Relaxed crystal structures

Nb3Co2Ga (Fd-3m), relaxed in r2SCAN:
{"group": "Fd-3m", "origin": 2, "cell": {"a": 11.273}, "sites": [["Nb", "48f", 0.3226, 0.125, 0.125], ["Co", "32e", 0.2903, 0.2903, 0.2903], ["Ga", "16d", 0.5, 0.5, 0.5]]}

Nb3Co5Ga (P63/mcm), relaxed in r2SCAN:
{"group": "P6_3/mcm", "cell": {"a": 8.287, "c": 8.163}, "sites": [["Nb", "12k", 0.6726, 0, 0.0683], ["Co", "2b", 0, 0, 0], ["Ga", "4d", "1/3", "2/3", 0], ["Co", "6g", 0.1676, 0, 0.25], ["Co", "12j", 0.507, 0.6677, 0.25]]}
